Relaxed structures: P4/mmm TiAlN2(001) [rock salt (100)] on R-3 ZnTiO3(10-14)

9 cells of TiAlN2(001) on 2 of ZnTiO3(10-14), with [1-30] along [3-2-1-1]; the film is strained by +3.1% and −4.8% in the plane and +0.8% along its normal. The learned potential PET-MAD placed the film on the substrate, for up to three pairs of terminations. DFT then relaxed up to 6 Å on each side of the interface, with the rest of the substrate held and the rest of the film rigid, and the same atoms of each slab alone.

The interface (27 Al, 54 N, 84 O, 55 Ti and 28 Zn atoms), relaxed in r2SCAN+rVV10:
248
Lattice="5.0694 7.4494 0 -5.0694 7.4494 0 0 0 44.8" pbc="T T F"
O -1.579 7.52 7.082
O 3.491 7.52 7.082
O 0.749 1.161 7.767
O -0.71 4.83 7.768
O 0.749 8.61 7.767
O -0.71 12.279 7.768
Ti -0.246 6.61 8.036
Ti -0.246 14.059 8.036
Zn -0.125 2.859 8.236
Zn -0.125 10.309 8.236
Ti -2.686 8.112 8.379
Ti 2.383 8.112 8.379
Zn -2.478 4.574 8.624
Zn 2.591 4.574 8.624
O -3.494 6.26 8.585
O 1.576 6.26 8.585
O -1.971 9.903 8.774
O 3.098 9.903 8.774
O -1.076 7.142 9.573
O 3.993 7.142 9.573
O 0.966 3.591 9.739
O 0.966 11.04 9.739
O -3.285 8.344 10.443
O 1.784 8.344 10.443
O -1.715 4.522 10.553
O -1.715 11.971 10.553
Ti -2.575 10.032 10.745
Ti 2.495 10.032 10.745
Zn -2.563 6.346 10.863
Zn 2.507 6.346 10.863
Zn -0.04 0.449 11.127
Zn -0.04 7.898 11.127
Ti -0.02 4.131 11.242
Ti -0.02 11.58 11.242
O -0.88 2.239 11.462
O 0.696 5.835 11.536
O -0.88 9.688 11.462
O 0.696 13.285 11.536
O 1.531 3.185 12.253
O 1.531 10.634 12.253
O -1.553 6.996 12.453
O 3.517 6.996 12.453
O -0.7 4.363 13.169
O -4.217 7.949 13.203
O 0.852 7.949 13.203
O -0.7 11.812 13.169
Ti 0 6.076 13.48
Ti 0 13.525 13.48
Zn 0 2.292 13.554
Zn 0 9.742 13.554
Zn -2.535 3.907 13.87
Zn 2.535 3.907 13.87
Ti -2.535 7.573 13.944
Ti 2.535 7.573 13.944
O -3.387 5.699 14.221
O 1.682 5.699 14.221
O -1.835 9.286 14.255
O 3.235 9.286 14.255
O -0.982 6.652 14.971
O 4.087 6.652 14.971
O 0.982 2.996 15.168
O 0.982 10.446 15.168
O -1.682 3.949 15.918
O -3.235 7.812 15.884
O 1.834 7.812 15.884
O -1.682 11.399 15.918
Ti -2.535 9.525 16.195
Ti 2.535 9.525 16.195
Zn -2.535 5.742 16.27
Zn 2.535 5.742 16.27
Zn 0 7.356 16.585
Zn 0 14.806 16.585
Ti 0 3.573 16.66
Ti 0 11.022 16.66
O -0.852 1.7 16.937
O -0.852 9.149 16.937
O 0.7 5.286 16.97
O 0.7 12.736 16.97
O 1.552 2.653 17.687
O 1.552 10.102 17.687
O -1.553 6.446 17.883
O 3.517 6.446 17.883
O -0.7 3.813 18.6
O -4.217 7.399 18.634
O 0.852 7.399 18.634
O -0.7 11.262 18.6
Ti 0 5.526 18.911
Ti 0 12.975 18.911
Zn 0 1.742 18.985
Zn 0 9.192 18.985
Zn -2.535 10.806 19.3
Zn 2.535 10.806 19.3
Ti -2.535 7.023 19.375
Ti 2.535 7.023 19.375
O -3.387 5.149 19.652
O 1.682 5.149 19.652
O -1.835 8.736 19.686
O 3.235 8.736 19.686
O -0.983 6.087 20.41
O 4.08 6.101 20.39
O 1.057 9.946 20.564
O 0.932 2.429 20.658
O -1.684 10.888 21.234
O -3.233 7.239 21.343
O 1.837 7.263 21.353
O -1.627 3.415 21.564
Ti -2.546 8.981 21.561
Zn 2.553 5.202 21.747
Ti 2.553 9.018 21.684
Zn -2.355 5.288 21.838
Zn 0.02 6.936 21.901
Zn -0.028 14.247 21.934
Ti -0.038 10.41 22.014
Ti 0.055 2.923 22.24
O -0.833 8.687 22.219
O 4.244 8.549 22.51
O 0.807 4.646 22.59
O 0.912 12.313 22.575
O -3.437 9.42 23.109
O 1.472 9.484 23.083
O 3.556 6.001 23.281
O -1.171 6.223 23.314
O -0.91 10.89 23.716
Ti 0.045 12.264 24.234
O -0.327 3.032 24.357
Ti 0.282 5 24.418
Zn -0.156 0.954 24.564
Zn -2.493 10.137 24.607
Ti 2.571 6.344 24.927
Zn 0.828 9.014 24.902
Ti -1.624 7.056 24.999
Zn -2.054 3.237 25.12
O -3.449 7.545 25.204
O 2.009 4.415 25.327
O 0.588 6.808 25.314
O 2.902 8.361 25.259
O -1.126 8.93 25.345
O 1.128 11.056 25.357
O -1.573 5.21 25.495
O -0.591 13.454 25.511
Al -3.497 7.625 27.067
Al 2.844 8.448 27.111
Al 2.202 4.266 27.163
Al 0.552 6.798 27.21
Al -1.164 9.271 27.175
Al 1.049 10.999 27.201
N -1.955 3.045 27.308
Al -1.714 5.132 27.306
N 2.506 6.377 27.285
N -1.466 7.189 27.288
N 0.845 8.863 27.309
N -3.153 9.687 27.318
Al -0.576 13.362 27.295
N -0.301 0.649 27.382
N 0.27 4.691 27.422
N -3.693 5.554 27.443
N -0.906 11.306 27.377
Al -0.006 2.664 27.48
Ti -0.309 0.568 29.433
Ti -2.026 3.021 29.444
Ti 0.275 4.762 29.429
Ti -3.686 5.593 29.418
Ti 2.51 6.418 29.408
N 0.531 6.785 29.445
Ti -1.444 7.233 29.399
Ti 0.818 8.829 29.379
Ti -3.112 9.631 29.438
Ti -0.886 11.315 29.414
N -0.025 2.668 29.496
N 2.225 4.299 29.527
N -1.717 5.121 29.484
N -3.41 7.614 29.536
N 2.789 8.451 29.505
N -1.149 9.275 29.466
N 1.097 10.934 29.485
N -0.601 13.392 29.462
Al -0.027 2.651 31.548
Al 2.226 4.306 31.543
Al -1.72 5.136 31.541
Al 1.094 10.926 31.543
N -0.316 0.579 31.578
N -2.001 3.062 31.567
N 0.249 4.727 31.578
N -3.693 5.546 31.581
N 2.504 6.38 31.561
Al 0.532 6.795 31.558
N -1.43 7.202 31.561
Al -3.408 7.612 31.569
Al 2.783 8.44 31.561
N 0.813 8.851 31.563
Al -1.148 9.266 31.559
N -3.124 9.678 31.574
N -0.871 11.336 31.575
Al -0.595 13.404 31.555
Ti -0.311 0.58 33.672
N -0.029 2.649 33.672
Ti -2.001 3.063 33.672
N 2.224 4.304 33.672
Ti 0.252 4.718 33.672
N -1.719 5.132 33.672
Ti -3.691 5.546 33.672
Ti 2.505 6.373 33.672
N 0.534 6.787 33.672
Ti -1.438 7.201 33.672
N -3.409 7.615 33.672
N 2.787 8.443 33.672
Ti 0.816 8.857 33.672
N -1.156 9.27 33.672
Ti -3.127 9.684 33.672
N 1.097 10.926 33.672
Ti -0.874 11.34 33.672
N -0.593 13.409 33.672
N -0.312 0.58 35.759
Al -0.03 2.649 35.761
N -2.002 3.063 35.759
Al 2.223 4.304 35.761
N 0.251 4.718 35.759
Al -1.72 5.132 35.761
N -3.692 5.546 35.759
N 2.504 6.373 35.759
Al 0.533 6.788 35.761
N -1.439 7.201 35.759
Al -3.41 7.615 35.761
Al 2.786 8.443 35.761
N 0.814 8.857 35.759
Al -1.157 9.271 35.761
N -3.128 9.684 35.759
Al 1.096 10.926 35.761
N -0.875 11.34 35.759
Al -0.593 13.409 35.761
Ti -0.314 0.579 37.776
N -0.031 2.648 37.828
Ti -2.004 3.062 37.776
N 2.222 4.303 37.828
Ti 0.249 4.718 37.776
N -1.721 5.131 37.828
Ti -3.694 5.545 37.776
Ti 2.502 6.373 37.776
N 0.532 6.786 37.828
Ti -1.441 7.201 37.776
N -3.411 7.614 37.828
N 2.785 8.442 37.828
Ti 0.812 8.856 37.776
N -1.158 9.27 37.828
Ti -3.13 9.684 37.776
N 1.095 10.925 37.828
Ti -0.877 11.339 37.776
N -0.595 13.408 37.828

The strained slab of P4/mmm TiAlN2(001) [rock salt (100)] alone (27 Al, 54 N and 27 Ti atoms), relaxed in r2SCAN+rVV10:
108
Lattice="5.0694 7.4494 0 -5.0694 7.4494 0 0 0 24" pbc="T T F"
N -0.304 0.573 6.719
N -1.994 3.057 6.719
N 0.259 4.712 6.719
N -3.684 5.54 6.719
N 2.512 6.367 6.719
N -1.43 7.195 6.719
N 0.823 8.851 6.719
N -3.12 9.678 6.719
N -0.867 11.334 6.719
Al -0.022 2.643 6.825
Al 2.231 4.298 6.825
Al -1.712 5.126 6.825
Al 0.541 6.782 6.825
Al -3.402 7.609 6.825
Al 2.794 8.437 6.825
Al -1.149 9.265 6.825
Al 1.104 10.92 6.825
Al -0.585 13.403 6.825
Ti -0.304 0.573 8.886
N -0.022 2.643 8.883
Ti -1.994 3.057 8.886
N 2.231 4.298 8.883
Ti 0.259 4.712 8.886
N -1.712 5.126 8.883
Ti -3.683 5.54 8.886
Ti 2.513 6.367 8.886
N 0.541 6.781 8.883
Ti -1.43 7.195 8.886
N -3.402 7.609 8.883
N 2.794 8.437 8.883
Ti 0.823 8.851 8.886
N -1.149 9.264 8.883
Ti -3.12 9.678 8.886
N 1.104 10.92 8.883
Ti -0.867 11.334 8.886
N -0.585 13.403 8.883
N -0.303 0.574 10.996
Al -0.022 2.643 10.99
N -1.993 3.057 10.996
Al 2.231 4.298 10.99
N 0.26 4.712 10.996
Al -1.712 5.126 10.99
N -3.683 5.54 10.996
N 2.513 6.367 10.996
Al 0.541 6.781 10.99
N -1.43 7.195 10.996
Al -3.401 7.609 10.99
Al 2.794 8.437 10.99
N 0.823 8.851 10.996
Al -1.148 9.264 10.99
N -3.12 9.678 10.996
Al 1.105 10.92 10.99
N -0.867 11.334 10.996
Al -0.585 13.403 10.99
Ti -0.303 0.574 13.098
N -0.022 2.643 13.098
Ti -1.993 3.057 13.098
N 2.231 4.298 13.098
Ti 0.26 4.712 13.098
N -1.711 5.126 13.098
Ti -3.683 5.54 13.098
Ti 2.513 6.368 13.098
N 0.542 6.782 13.098
Ti -1.43 7.195 13.098
N -3.401 7.609 13.098
N 2.795 8.437 13.098
Ti 0.823 8.851 13.098
N -1.148 9.265 13.098
Ti -3.12 9.678 13.098
N 1.105 10.92 13.098
Ti -0.866 11.334 13.098
N -0.585 13.403 13.098
N -0.304 0.574 15.185
Al -0.022 2.643 15.187
N -1.994 3.057 15.185
Al 2.231 4.299 15.187
N 0.259 4.712 15.185
Al -1.712 5.126 15.187
N -3.684 5.54 15.185
N 2.512 6.368 15.185
Al 0.541 6.782 15.187
N -1.431 7.195 15.185
Al -3.402 7.61 15.187
Al 2.794 8.437 15.187
N 0.822 8.851 15.185
Al -1.149 9.265 15.187
N -3.121 9.678 15.185
Al 1.104 10.92 15.187
N -0.868 11.334 15.185
Al -0.586 13.404 15.187
Ti -0.306 0.573 17.202
Ti -1.996 3.056 17.202
Ti 0.257 4.712 17.202
Ti -3.686 5.539 17.202
Ti 2.51 6.367 17.202
Ti -1.433 7.195 17.202
Ti 0.82 8.85 17.202
Ti -3.123 9.678 17.202
Ti -0.87 11.333 17.202
N -0.023 2.642 17.254
N 2.23 4.298 17.254
N -1.713 5.125 17.254
N 0.54 6.781 17.254
N -3.403 7.608 17.254
N 2.793 8.436 17.254
N -1.15 9.264 17.254
N 1.103 10.919 17.254
N -0.587 13.402 17.254

The interface (27 Al, 54 N, 84 O, 55 Ti and 28 Zn atoms), relaxed in r2SCAN+rVV10:
248
Lattice="5.0694 7.4494 0 -5.0694 7.4494 0 0 0 44.8" pbc="T T F"
O -1.579 7.52 6.937
O 3.491 7.52 6.937
O 0.749 1.161 7.623
O -0.71 4.83 7.624
O 0.749 8.61 7.623
O -0.71 12.279 7.624
Ti -0.246 6.61 7.891
Ti -0.246 14.059 7.891
Zn -0.125 2.859 8.092
Zn -0.125 10.309 8.092
Ti -2.686 8.112 8.235
Ti 2.383 8.112 8.235
O -3.494 6.26 8.441
O 1.576 6.26 8.441
Zn -2.478 4.574 8.48
Zn 2.591 4.574 8.48
O -1.971 9.903 8.63
O 3.098 9.903 8.63
O -1.076 7.142 9.429
O 3.993 7.142 9.429
O 0.966 3.591 9.595
O 0.966 11.04 9.595
O -3.285 8.344 10.298
O 1.784 8.344 10.298
O -1.715 4.522 10.408
O -1.715 11.971 10.408
Ti -2.575 10.032 10.6
Ti 2.495 10.032 10.6
Zn -2.563 6.346 10.718
Zn 2.507 6.346 10.718
Zn -0.04 0.449 10.983
Zn -0.04 7.898 10.983
Ti -0.02 4.131 11.097
Ti -0.02 11.58 11.097
O -0.88 2.239 11.318
O -0.88 9.688 11.318
O 0.696 5.835 11.391
O 0.696 13.285 11.391
O 1.531 3.185 12.109
O 1.531 10.634 12.109
O -1.553 6.996 12.308
O 3.517 6.996 12.308
O -0.7 4.363 13.025
O -0.7 11.812 13.025
O -4.217 7.949 13.058
O 0.852 7.949 13.058
Ti 0 6.076 13.336
Ti 0 13.525 13.336
Zn 0 2.292 13.41
Zn 0 9.742 13.41
Zn -2.535 3.907 13.725
Zn 2.535 3.907 13.725
Ti -2.535 7.573 13.8
Ti 2.535 7.573 13.8
O -3.387 5.699 14.077
O 1.682 5.699 14.077
O -1.835 9.286 14.111
O 3.235 9.286 14.111
O -0.982 6.652 14.827
O 4.087 6.652 14.827
O 0.982 2.996 15.024
O 0.982 10.446 15.024
O -3.235 7.812 15.74
O 1.834 7.812 15.74
O -1.682 3.949 15.774
O -1.682 11.399 15.774
Zn -2.535 5.742 16.125
Zn 2.535 5.742 16.125
Ti -2.535 9.525 16.051
Ti 2.535 9.525 16.051
Zn 0 7.356 16.441
Zn 0 14.806 16.441
Ti 0 3.573 16.515
Ti 0 11.022 16.515
O -0.852 1.7 16.792
O 0.7 5.286 16.826
O -0.852 9.149 16.792
O 0.7 12.736 16.826
O 1.552 2.653 17.542
O 1.552 10.102 17.542
O -1.553 6.446 17.739
O 3.517 6.446 17.739
O -0.7 3.813 18.455
O -4.217 7.399 18.489
O 0.852 7.399 18.489
O -0.7 11.262 18.455
Zn 0 1.742 18.841
Ti 0 5.526 18.766
Zn 0 9.192 18.841
Ti 0 12.975 18.766
Ti -2.535 7.023 19.23
Ti 2.535 7.023 19.23
Zn -2.535 10.806 19.156
Zn 2.535 10.806 19.156
O -3.387 5.149 19.508
O 1.682 5.149 19.508
O -1.835 8.736 19.541
O 3.235 8.736 19.541
O -0.99 6.107 20.241
O 4.093 6.101 20.257
O 1.056 2.473 20.414
O 0.987 9.871 20.492
O -1.659 3.463 21.094
O 1.86 7.241 21.211
O -3.238 7.263 21.235
O -1.602 10.845 21.338
Ti -2.487 8.999 21.508
Ti 2.577 8.969 21.453
Zn -2.489 5.25 21.652
Zn 2.735 5.266 21.702
Zn 0.006 6.83 21.749
Ti -0.001 3.078 21.82
Zn -0.004 14.378 21.795
Ti 0.082 10.396 22.043
O -0.774 1.275 22.141
O -0.816 8.565 22.304
O 0.943 4.761 22.384
O 0.853 12.084 22.463
O 1.614 9.403 22.969
O -3.489 9.549 22.997
O -1.336 6.022 23.115
O 3.883 6.103 23.141
O -0.914 3.437 23.586
Ti -0.064 4.95 24.031
O -0.476 10.487 24.074
Ti -0.021 12.41 24.225
Zn -0.166 8.377 24.344
Zn 0.293 1.76 24.378
Zn 2.494 10.246 24.446
Zn -2.323 10.393 24.633
O 1.39 7.448 25.17
O -2.062 8.371 25.203
O 1.75 11.86 25.191
O 0.401 14.16 25.169
O 1.012 3.547 25.284
Ti -2.619 6.421 25.32
Ti 3.356 6.952 25.268
O 3.733 8.952 25.259
O -1.646 12.422 25.323
O -0.761 5.821 25.503
Ti 0.926 3.439 27.205
Ti 1.464 7.483 27.16
Ti -2.413 8.323 27.195
Ti 2.047 11.742 27.204
Ti 0.391 14.197 27.229
Ti 3.204 5.083 27.274
Ti 3.736 9.141 27.253
N 0.668 1.365 27.43
Ti -0.729 5.875 27.399
N -2.713 6.297 27.441
N 3.454 7.14 27.409
N 1.764 9.609 27.418
N -1.045 3.789 27.492
N 1.233 5.441 27.526
N -0.462 7.975 27.531
Ti -0.186 10.02 27.533
N -2.147 10.433 27.46
N 0.103 12.078 27.525
Al 0.669 1.334 29.411
Al -1.032 3.791 29.45
Al 3.468 7.128 29.423
Al 1.82 9.585 29.436
Al -2.195 10.439 29.45
N 0.939 3.388 29.508
N 3.204 5.063 29.517
Al 1.24 5.463 29.48
N -0.756 5.881 29.532
Al -2.73 6.312 29.453
N 1.517 7.54 29.51
Al -0.46 7.924 29.482
N -2.44 8.363 29.51
N 3.762 9.179 29.492
N -0.179 10.014 29.513
N 2.07 11.677 29.505
Al 0.105 12.139 29.476
N 0.374 14.184 29.49
N 0.663 1.332 31.628
Ti 0.94 3.379 31.596
N -1.027 3.811 31.619
Ti 3.201 5.061 31.592
N 1.226 5.461 31.616
Ti -0.746 5.892 31.596
N -2.722 6.289 31.62
N 3.479 7.117 31.63
Ti 1.512 7.546 31.592
N -0.464 7.946 31.617
Ti -2.437 8.37 31.59
Ti 3.761 9.178 31.59
N 1.792 9.609 31.614
Ti -0.182 10.005 31.591
N -2.153 10.442 31.614
Ti 2.069 11.663 31.583
N 0.101 12.095 31.613
Ti 0.383 14.183 31.599
Al 0.662 1.328 33.709
N 0.944 3.397 33.709
Al -1.028 3.811 33.709
N 3.197 5.053 33.709
Al 1.225 5.467 33.709
N -0.746 5.88 33.709
Al -2.717 6.294 33.709
Al 3.479 7.122 33.709
N 1.507 7.536 33.709
Al -0.464 7.95 33.709
N -2.436 8.364 33.709
N 3.76 9.191 33.709
Al 1.789 9.605 33.709
N -0.183 10.019 33.709
Al -2.154 10.433 33.709
N 2.07 11.674 33.709
Al 0.099 12.088 33.709
N 0.381 14.158 33.709
N 0.662 1.327 35.799
Ti 0.943 3.396 35.803
N -1.028 3.81 35.799
Ti 3.196 5.052 35.803
N 1.225 5.466 35.799
Ti -0.747 5.879 35.803
N -2.718 6.293 35.799
N 3.478 7.121 35.799
Ti 1.506 7.535 35.803
N -0.465 7.949 35.799
Ti -2.436 8.363 35.803
Ti 3.759 9.19 35.803
N 1.788 9.604 35.799
Ti -0.183 10.018 35.803
N -2.155 10.432 35.799
Ti 2.07 11.673 35.803
N 0.099 12.087 35.799
Ti 0.38 14.156 35.803
Al 0.661 1.33 37.887
Al -1.029 3.813 37.887
Al 1.224 5.468 37.887
Al -2.719 6.296 37.887
Al 3.477 7.124 37.887
Al -0.466 7.952 37.887
Al 1.788 9.607 37.887
Al -2.155 10.435 37.887
Al 0.098 12.09 37.887
N 0.94 3.396 37.973
N 3.193 5.052 37.973
N -0.75 5.879 37.973
N 1.503 7.535 37.973
N -2.44 8.363 37.973
N 3.756 9.19 37.973
N -0.187 10.018 37.973
N 2.067 11.673 37.973
N 0.377 14.156 37.973

The strained slab of P4/mmm TiAlN2(001) [rock salt (100)] alone (27 Al, 54 N and 27 Ti atoms), relaxed in r2SCAN+rVV10:
108
Lattice="5.0694 7.4494 0 -5.0694 7.4494 0 0 0 24" pbc="T T F"
N 0.743 1.31 6.706
N -0.947 3.794 6.706
N 1.306 5.449 6.706
N -2.637 6.277 6.706
N 3.559 7.104 6.706
N -0.384 7.932 6.706
N 1.869 9.588 6.706
N -2.074 10.416 6.706
N 0.179 12.071 6.706
Ti 1.024 3.379 6.753
Ti 3.277 5.035 6.753
Ti -0.665 5.863 6.753
Ti 1.588 7.519 6.753
Ti -2.355 8.347 6.753
Ti 3.841 9.174 6.753
Ti -0.102 10.001 6.753
Ti 2.151 11.656 6.753
Ti 0.461 14.141 6.753
Al 0.743 1.311 8.801
N 1.024 3.379 8.786
Al -0.947 3.794 8.8
N 3.278 5.036 8.786
Al 1.306 5.449 8.8
N -0.665 5.864 8.786
Al -2.637 6.277 8.8
Al 3.559 7.105 8.8
N 1.588 7.518 8.786
Al -0.383 7.933 8.801
N -2.355 8.347 8.786
N 3.841 9.174 8.786
Al 1.87 9.588 8.801
N -0.102 10.002 8.786
Al -2.073 10.416 8.801
N 2.151 11.657 8.786
Al 0.18 12.071 8.8
N 0.461 14.14 8.786
N 0.744 1.311 10.886
Ti 1.025 3.38 10.895
N -0.946 3.794 10.886
Ti 3.278 5.036 10.895
N 1.307 5.449 10.886
Ti -0.665 5.863 10.895
N -2.636 6.277 10.886
N 3.56 7.105 10.886
Ti 1.588 7.519 10.895
N -0.383 7.933 10.886
Ti -2.354 8.347 10.895
Ti 3.841 9.174 10.895
N 1.87 9.588 10.886
Ti -0.101 10.002 10.895
N -2.073 10.416 10.886
Ti 2.152 11.657 10.895
N 0.18 12.071 10.886
Ti 0.462 14.14 10.895
Al 0.744 1.311 12.992
N 1.026 3.38 12.992
Al -0.946 3.794 12.992
N 3.279 5.036 12.992
Al 1.307 5.45 12.992
N -0.664 5.864 12.992
Al -2.635 6.277 12.992
Al 3.56 7.105 12.992
N 1.589 7.519 12.992
Al -0.383 7.933 12.992
N -2.354 8.347 12.992
N 3.842 9.174 12.992
Al 1.871 9.588 12.992
N -0.101 10.002 12.992
Al -2.072 10.416 12.992
N 2.152 11.658 12.992
Al 0.181 12.071 12.992
N 0.462 14.141 12.992
N 0.744 1.31 15.082
Ti 1.025 3.379 15.087
N -0.946 3.793 15.082
Ti 3.278 5.035 15.087
N 1.307 5.449 15.082
Ti -0.665 5.862 15.087
N -2.636 6.277 15.082
N 3.56 7.104 15.082
Ti 1.588 7.518 15.087
N -0.383 7.932 15.082
Ti -2.355 8.346 15.087
Ti 3.841 9.173 15.087
N 1.87 9.587 15.082
Ti -0.102 10.001 15.087
N -2.073 10.415 15.082
Ti 2.151 11.656 15.087
N 0.18 12.07 15.082
Ti 0.462 14.139 15.087
Al 0.743 1.313 17.17
Al -0.947 3.796 17.17
Al 1.306 5.452 17.17
Al -2.637 6.279 17.17
Al 3.559 7.107 17.17
Al -0.384 7.935 17.17
Al 1.869 9.59 17.17
Al -2.074 10.418 17.17
Al 0.18 12.073 17.17
N 1.022 3.379 17.256
N 3.275 5.035 17.256
N -0.668 5.862 17.256
N 1.585 7.518 17.256
N -2.358 8.346 17.256
N 3.838 9.173 17.256
N -0.105 10.001 17.256
N 2.148 11.656 17.256
N 0.459 14.14 17.256
